Relaxed structures from a DFT study of perovskite CaTiO3 with 1 N for O and 1 F for O in 8 formula units; lowest arrangement found, stress-free

They can include metastable forms, forms that only their symmetry keeps from distorting, and reference structures, such as a clean host or a free molecule. Many lattices were held, and may come from another functional. Learned potentials proposed many of the starting structures, and made any amorphous part.

A crystal, started in the perovskite structure (8 Ca, 1 F, 1 N, 22 O and 8 Ti atoms), loosely relaxed in PBEsol with the lattice free:
40
Lattice="7.6631 0.0004 -0.0004 0.0004 7.6106 0.0684 -0.0004 0.0683 7.6117" pbc="T T T"
Ca 7.656 3.956 0.118
Ca 7.649 0.12 0.189
O 0.011 2.137 1.531
O 2.29 3.832 1.606
O 5.376 3.83 1.601
F 3.834 6.2 1.666
Ti 1.885 1.919 1.918
Ti 5.707 1.899 1.909
Ti 1.772 5.671 2.002
Ti 5.89 5.661 2.001
O 1.628 0.027 2.19
O 6.039 0.023 2.187
N 0.001 5.326 2.211
O 3.841 1.689 2.27
Ca 3.819 3.694 3.621
Ca 3.825 7.424 3.736
O 6.065 2.245 3.8
O 1.619 2.252 3.802
O 2.305 5.461 3.835
O 5.365 5.454 3.835
Ca 7.649 0.204 3.897
Ca 7.659 3.914 4.117
O 2.252 0.059 5.381
O 5.437 0.056 5.374
O 0.014 5.975 5.367
O 3.845 2.31 5.487
Ti 1.894 1.918 5.718
Ti 5.711 1.923 5.685
Ti 5.719 5.732 5.79
Ti 1.887 5.754 5.779
O 0.014 1.594 5.916
O 1.617 3.861 6.024
O 6.069 3.86 6.018
O 3.843 5.547 6.137
Ca 3.824 7.581 7.42
Ca 3.818 3.638 7.487
O 2.24 1.673 7.6
O 5.445 1.666 7.6
O 1.62 6.095 7.642
O 6.053 6.088 7.641

A crystal, started in the perovskite structure (8 Ca, 1 F, 1 N, 22 O and 8 Ti atoms), relaxed in PBEsol with the lattice free:
40
Lattice="7.7022 -0.0075 -0.0762 -0.0075 7.581 -0.0033 -0.076 -0.0032 7.6042" pbc="T T T"
O 1.613 1.587 -0.013
O 1.609 6.026 -0.016
Ca 3.575 0.035 0.079
Ca 7.538 0.041 0.104
O 5.483 0.009 1.434
O 3.834 2.223 1.544
F 3.806 5.317 1.484
O 1.545 3.799 1.67
Ti 5.676 1.88 1.826
Ti 1.837 1.917 1.879
Ti 5.887 5.712 1.893
Ti 1.732 5.767 1.921
O 2.341 0.008 2.101
O -0.017 1.59 2.209
O 5.935 3.802 2.216
N 7.66 6.032 2.166
Ca 3.929 3.797 3.561
O 5.424 1.582 3.743
Ca 0.112 3.786 3.661
O 5.343 6.007 3.731
O 2.2 2.217 3.792
O 2.236 5.384 3.784
Ca 7.425 0.057 3.922
Ca 3.65 0.016 3.981
O 1.656 0.017 5.325
O -0.054 2.208 5.396
O 5.342 3.795 5.405
O -0.059 5.401 5.38
Ti 1.814 1.934 5.667
Ti 5.659 1.909 5.656
Ti 1.795 5.699 5.662
Ti 5.634 5.714 5.674
O 6.077 0.01 5.862
O 3.797 1.619 5.986
O 3.787 6.003 5.987
O 2.069 3.803 6.073
Ca 0.032 3.829 7.415
Ca 3.961 3.767 7.397
O 6.019 2.226 7.539
O 5.973 5.366 7.532

A crystal, started in the perovskite structure (8 Ca, 1 F, 1 N, 22 O and 8 Ti atoms), relaxed in r2SCAN+rVV10 with the lattice free:
40
Lattice="7.7004 -0.0067 -0.066 -0.0066 7.5963 -0.0025 -0.0658 -0.0025 7.6156" pbc="T T T"
O 1.611 1.6 -0.012
O 1.612 6.031 -0.016
Ca 3.595 0.03 0.079
Ca 7.543 0.043 0.099
O 5.484 0.01 1.456
F 3.808 5.345 1.498
O 3.832 2.226 1.555
O 1.563 3.808 1.673
Ti 5.688 1.889 1.842
Ti 1.855 1.923 1.885
Ti 5.89 5.727 1.902
Ti 1.734 5.777 1.929
O 2.336 0.009 2.101
O -0.017 1.605 2.207
O 5.934 3.809 2.216
N 7.662 6.039 2.176
Ca 3.928 3.808 3.58
Ca 0.113 3.789 3.678
O 5.345 6.007 3.744
O 5.427 1.594 3.755
O 2.195 2.215 3.8
O 2.237 5.405 3.792
Ca 7.438 0.064 3.933
Ca 3.662 0.017 3.983
O 1.658 0.017 5.343
O 7.647 2.195 5.343
O 7.641 5.412 5.327
O 5.353 3.801 5.422
Ti 1.832 1.934 5.685
Ti 5.674 1.919 5.672
Ti 1.814 5.713 5.68
Ti 5.655 5.722 5.685
O 6.063 0.009 5.877
O 3.797 1.629 5.996
O 3.789 6.003 6
O 2.069 3.81 6.07
Ca 0.039 3.833 7.439
Ca 3.957 3.784 7.423
O 6.019 2.223 7.557
O 5.973 5.382 7.552

A crystal, started in the perovskite structure (8 Ca, 1 F, 1 N, 22 O and 8 Ti atoms), relaxed in LDA with the lattice free:
40
Lattice="7.6066 -0.0065 -0.0845 -0.0065 7.5083 -0.0029 -0.0839 -0.0029 7.5365" pbc="T T T"
O 1.566 1.567 -0.016
O 1.573 5.982 -0.016
Ca 3.544 0.033 0.079
Ca 7.438 0.039 0.101
O 5.408 0.007 1.404
O 3.768 2.214 1.515
F 3.75 5.257 1.46
O 1.514 3.768 1.646
Ti 5.651 1.866 1.818
Ti 1.863 1.908 1.856
Ti 1.713 5.715 1.904
Ti 5.802 5.662 1.866
O 2.326 0.011 2.086
O 7.568 1.564 2.108
N 7.559 5.989 2.146
O 5.863 3.763 2.199
Ca 3.884 3.76 3.505
Ca 0.146 3.752 3.626
O 5.326 1.561 3.7
O 2.198 5.32 3.75
O 5.25 5.947 3.69
O 2.156 2.211 3.754
Ca 7.328 0.062 3.88
Ca 3.604 0.015 3.964
O 7.511 5.333 5.244
O 1.604 0.019 5.264
O 7.521 2.191 5.255
O 5.23 3.758 5.344
Ti 1.817 1.901 5.63
Ti 5.62 1.9 5.592
Ti 1.826 5.645 5.628
Ti 5.619 5.638 5.596
O 5.977 0.01 5.805
O 3.717 1.598 5.935
O 3.708 5.953 5.934
O 2.022 3.769 6.032
Ca 3.927 3.733 7.319
Ca 0.038 3.789 7.344
O 5.927 2.216 7.463
O 5.88 5.299 7.459
